Relaxed structures: P4/nmm LiOH(001) on P4/nmm BiOCl(001)

5 cells of LiOH(001) on 4 of BiOCl(001), with [2-10] along [100]; the film is strained by −0.7% and −0.7% in the plane and +0.9% along its normal. The learned potential PET-MAD placed the film on the substrate, for up to three pairs of terminations. DFT then relaxed up to 6 Å on each side of the interface, with the rest of the substrate held and the rest of the film rigid, and the same atoms of each slab alone.

The interface (24 Bi, 24 Cl, 50 H, 50 Li and 74 O atoms), relaxed in r2SCAN+rVV10:
222
Lattice="7.7858 0 0 0 7.7858 0 0 0 56" pbc="T T F"
Cl 1.946 0.005 6.924
Cl 5.839 0.005 6.924
Cl 1.946 3.897 6.924
Cl 5.839 3.897 6.924
Bi 3.888 1.946 8.3
Bi 7.781 1.946 8.3
Bi 3.888 5.839 8.3
Bi 7.781 5.839 8.3
O 3.892 0.004 9.554
O 7.785 0.004 9.554
O 1.945 1.949 9.553
O 5.838 1.949 9.553
O 3.892 3.897 9.554
O 7.785 3.897 9.554
O 1.945 5.842 9.553
O 5.838 5.842 9.553
Bi 1.944 0.005 10.803
Bi 5.837 0.005 10.803
Bi 1.944 3.898 10.803
Bi 5.837 3.898 10.803
Cl 0 1.946 12.142
Cl 3.893 1.946 12.142
Cl 0 5.839 12.142
Cl 3.893 5.839 12.142
Cl 1.946 0 14.317
Cl 5.839 0 14.317
Cl 1.946 3.893 14.317
Cl 5.839 3.893 14.317
Bi 0 1.946 15.648
Bi 3.893 1.946 15.648
Bi 0 5.839 15.648
Bi 3.893 5.839 15.648
O 0 0 16.906
O 3.893 0 16.906
O 1.946 1.946 16.906
O 5.839 1.946 16.906
O 0 3.893 16.906
O 3.893 3.893 16.906
O 1.946 5.839 16.906
O 5.839 5.839 16.906
Bi 1.946 0 18.164
Bi 5.839 0 18.164
Bi 1.946 3.893 18.164
Bi 5.839 3.893 18.164
Cl 0 1.946 19.494
Cl 3.893 1.946 19.494
Cl 0 5.839 19.494
Cl 3.893 5.839 19.494
Cl 1.946 0 21.669
Cl 5.839 0 21.669
Cl 1.946 3.893 21.669
Cl 5.839 3.893 21.669
Bi 0.001 1.948 23
Bi 3.892 1.948 23
Bi 0.001 5.838 23
Bi 3.891 5.839 23
O 0.001 0.001 24.247
O 3.892 -0.001 24.247
O 5.838 1.947 24.247
O 5.84 5.838 24.247
O 1.946 1.947 24.252
O 0.001 3.894 24.252
O 3.892 3.892 24.252
O 1.948 5.839 24.252
Bi 1.947 0 25.503
Bi 1.946 3.894 25.502
Bi 5.839 3.892 25.503
Bi 5.839 7.785 25.495
Cl 7.769 1.952 26.848
Cl 0.008 5.854 26.848
Cl 3.887 1.93 26.855
Cl 3.907 5.831 26.854
H 5.781 0.084 28.987
H 1.088 1.686 29.05
H 4.173 3.141 29.045
H 7.42 4.772 29.048
H 2.717 6.223 29.042
O 5.793 0.068 29.945
O 1.141 1.634 30.005
O 4.227 3.197 30
O 7.359 4.718 30.002
O 2.66 6.287 29.996
Li 1.9 0.067 30.823
Li 7.351 0.849 30.815
Li 5.011 1.624 30.819
Li 5.793 3.959 30.823
Li 6.575 6.295 30.81
Li 4.235 7.07 30.813
Li 2.683 2.405 30.866
Li 0.346 3.178 30.867
Li 3.455 4.742 30.861
Li 1.118 5.513 30.863
O 3.468 0.833 31.682
O 6.561 2.392 31.683
O 1.902 3.961 31.723
O 5.025 5.527 31.678
O 0.333 7.083 31.679
H 3.479 0.817 32.642
H 6.545 2.378 32.643
H 5.035 5.542 32.639
H 0.315 7.096 32.64
H 1.901 3.964 32.683
H 5.773 0.081 33.202
H 1.105 1.639 33.202
H 4.215 3.199 33.202
H 7.33 4.749 33.202
H 2.654 6.31 33.202
O 5.774 0.082 34.163
O 1.103 1.639 34.163
O 4.217 3.196 34.163
O 7.332 4.753 34.163
O 2.66 6.31 34.163
Li 1.88 0.081 35.014
Li 7.331 0.86 35.016
Li 4.995 1.638 35.014
Li 2.659 2.417 35.016
Li 0.323 3.196 35.014
Li 5.774 3.975 35.016
Li 3.437 4.753 35.014
Li 1.102 5.532 35.016
Li 6.552 6.31 35.014
Li 4.216 7.089 35.016
O 3.437 0.86 35.867
O 6.552 2.418 35.867
O 1.88 3.975 35.867
O 4.994 5.532 35.867
O 0.323 7.089 35.867
H 3.438 0.862 36.831
H 6.553 2.419 36.831
H 1.881 3.976 36.831
H 4.995 5.533 36.831
H 0.324 7.09 36.831
H 5.775 0.083 37.321
H 1.104 1.64 37.321
H 4.218 3.197 37.321
H 7.332 4.754 37.321
H 2.661 6.312 37.321
O 5.774 0.082 38.285
O 1.103 1.639 38.285
O 4.217 3.196 38.285
O 7.332 4.753 38.285
O 2.66 6.31 38.285
Li 1.88 0.081 39.136
Li 7.331 0.86 39.138
Li 4.995 1.638 39.136
Li 2.659 2.417 39.138
Li 0.323 3.196 39.136
Li 5.774 3.975 39.138
Li 3.437 4.753 39.136
Li 1.102 5.532 39.138
Li 6.552 6.31 39.136
Li 4.216 7.089 39.138
O 3.437 0.86 39.989
O 6.552 2.418 39.989
O 1.88 3.975 39.989
O 4.994 5.532 39.989
O 0.323 7.089 39.989
H 3.438 0.862 40.953
H 6.553 2.419 40.953
H 1.881 3.976 40.953
H 4.995 5.533 40.953
H 0.324 7.09 40.953
H 5.775 0.083 41.443
H 1.104 1.64 41.443
H 4.218 3.197 41.443
H 7.332 4.754 41.443
H 2.661 6.312 41.443
O 5.774 0.082 42.407
O 1.103 1.639 42.407
O 4.217 3.196 42.407
O 7.332 4.753 42.407
O 2.66 6.31 42.407
Li 1.88 0.081 43.259
Li 7.331 0.86 43.26
Li 4.995 1.638 43.259
Li 2.659 2.417 43.26
Li 0.323 3.196 43.259
Li 5.774 3.975 43.26
Li 3.437 4.753 43.259
Li 1.102 5.532 43.26
Li 6.552 6.31 43.259
Li 4.216 7.089 43.26
O 3.437 0.86 44.112
O 6.552 2.418 44.112
O 1.88 3.975 44.112
O 4.994 5.532 44.112
O 0.323 7.089 44.112
H 3.431 0.858 45.072
H 6.545 2.415 45.072
H 1.873 3.972 45.072
H 4.988 5.53 45.072
H 0.316 7.087 45.072
H 5.772 0.075 45.559
H 1.101 1.632 45.559
H 4.215 3.189 45.559
H 7.329 4.746 45.559
H 2.658 6.303 45.559
O 5.784 0.08 46.518
O 1.113 1.638 46.518
O 4.227 3.195 46.518
O 7.341 4.752 46.518
O 2.67 6.309 46.518
Li 1.888 0.08 47.37
Li 7.339 0.859 47.371
Li 5.002 1.637 47.37
Li 2.667 2.416 47.371
Li 0.33 3.194 47.37
Li 5.782 3.973 47.371
Li 3.445 4.752 47.37
Li 1.11 5.53 47.371
Li 6.559 6.309 47.37
Li 4.224 7.088 47.371
O 3.446 0.859 48.22
O 6.561 2.416 48.22
O 1.889 3.973 48.22
O 5.003 5.53 48.22
O 0.332 7.087 48.22
H 3.445 0.853 49.176
H 6.56 2.41 49.176
H 1.888 3.967 49.176
H 5.002 5.524 49.176
H 0.331 7.082 49.176

The strained slab of P4/nmm LiOH(001) alone (50 H, 50 Li and 50 O atoms), relaxed in r2SCAN+rVV10:
150
Lattice="7.7858 0 0 0 7.7858 0 0 0 33.6" pbc="T T F"
H 5.769 0.084 6.76
H 1.097 1.642 6.76
H 4.212 3.199 6.76
H 7.326 4.756 6.76
H 2.655 6.313 6.76
O 5.769 0.088 7.716
O 1.097 1.645 7.716
O 4.212 3.202 7.716
O 7.326 4.76 7.716
O 2.655 6.317 7.716
Li 1.876 0.088 8.565
Li 7.326 0.867 8.566
Li 4.99 1.645 8.565
Li 2.654 2.424 8.566
Li 0.319 3.203 8.565
Li 5.768 3.982 8.566
Li 3.433 4.76 8.565
Li 1.097 5.539 8.566
Li 6.547 6.317 8.565
Li 4.211 7.096 8.566
O 3.435 0.867 9.417
O 6.549 2.424 9.417
O 1.877 3.981 9.417
O 4.992 5.539 9.417
O 0.32 7.096 9.417
H 3.425 0.863 10.377
H 6.539 2.42 10.377
H 1.868 3.977 10.377
H 4.982 5.535 10.377
H 0.311 7.092 10.377
H 5.766 0.09 10.867
H 1.094 1.647 10.867
H 4.209 3.204 10.867
H 7.323 4.761 10.867
H 2.652 6.318 10.867
O 5.771 0.09 11.827
O 1.099 1.647 11.827
O 4.213 3.205 11.827
O 7.328 4.762 11.827
O 2.656 6.319 11.827
Li 1.876 0.09 12.678
Li 7.327 0.869 12.68
Li 4.991 1.647 12.678
Li 2.655 2.426 12.68
Li 0.319 3.204 12.678
Li 5.77 3.983 12.68
Li 3.433 4.761 12.678
Li 1.098 5.54 12.68
Li 6.548 6.318 12.678
Li 4.213 7.097 12.68
O 3.433 0.869 13.531
O 6.548 2.426 13.531
O 1.876 3.983 13.531
O 4.99 5.54 13.531
O 0.319 7.098 13.531
H 3.434 0.87 14.495
H 6.549 2.427 14.495
H 1.877 3.985 14.495
H 4.992 5.542 14.495
H 0.32 7.099 14.495
H 5.771 0.091 14.985
H 1.1 1.649 14.985
H 4.214 3.206 14.985
H 7.328 4.763 14.985
H 2.657 6.32 14.985
O 5.771 0.09 15.949
O 1.099 1.647 15.949
O 4.213 3.205 15.949
O 7.328 4.762 15.949
O 2.656 6.319 15.949
Li 1.876 0.09 16.801
Li 7.327 0.869 16.802
Li 4.991 1.647 16.801
Li 2.655 2.426 16.802
Li 0.319 3.204 16.801
Li 5.77 3.983 16.802
Li 3.433 4.761 16.801
Li 1.098 5.54 16.802
Li 6.548 6.318 16.801
Li 4.213 7.097 16.802
O 3.433 0.869 17.654
O 6.548 2.426 17.654
O 1.876 3.983 17.654
O 4.99 5.54 17.654
O 0.319 7.098 17.654
H 3.434 0.87 18.617
H 6.549 2.427 18.617
H 1.877 3.985 18.617
H 4.992 5.542 18.617
H 0.32 7.099 18.617
H 5.771 0.091 19.107
H 1.1 1.649 19.107
H 4.214 3.206 19.107
H 7.328 4.763 19.107
H 2.657 6.32 19.107
O 5.771 0.09 20.071
O 1.099 1.647 20.071
O 4.213 3.205 20.071
O 7.328 4.762 20.071
O 2.656 6.319 20.071
Li 1.876 0.09 20.923
Li 7.327 0.869 20.924
Li 4.991 1.647 20.923
Li 2.655 2.426 20.924
Li 0.319 3.204 20.923
Li 5.77 3.983 20.924
Li 3.433 4.761 20.923
Li 1.098 5.54 20.924
Li 6.548 6.318 20.923
Li 4.213 7.097 20.924
O 3.433 0.869 21.776
O 6.548 2.426 21.776
O 1.876 3.983 21.776
O 4.99 5.54 21.776
O 0.319 7.098 21.776
H 3.427 0.867 22.736
H 6.541 2.424 22.736
H 1.87 3.981 22.736
H 4.984 5.538 22.736
H 0.312 7.095 22.736
H 5.768 0.083 23.223
H 1.097 1.64 23.223
H 4.211 3.198 23.223
H 7.325 4.755 23.223
H 2.654 6.312 23.223
O 5.78 0.089 24.183
O 1.109 1.646 24.183
O 4.223 3.203 24.183
O 7.338 4.76 24.183
O 2.666 6.318 24.183
Li 1.884 0.089 25.035
Li 7.335 0.867 25.035
Li 4.998 1.646 25.035
Li 2.663 2.425 25.035
Li 0.327 3.203 25.035
Li 5.778 3.982 25.035
Li 3.441 4.76 25.035
Li 1.106 5.539 25.035
Li 6.555 6.317 25.035
Li 4.221 7.096 25.035
O 3.442 0.867 25.884
O 6.557 2.424 25.884
O 1.885 3.982 25.884
O 5 5.539 25.884
O 0.328 7.096 25.884
H 3.441 0.862 26.84
H 6.556 2.419 26.84
H 1.884 3.976 26.84
H 4.998 5.533 26.84
H 0.327 7.09 26.84
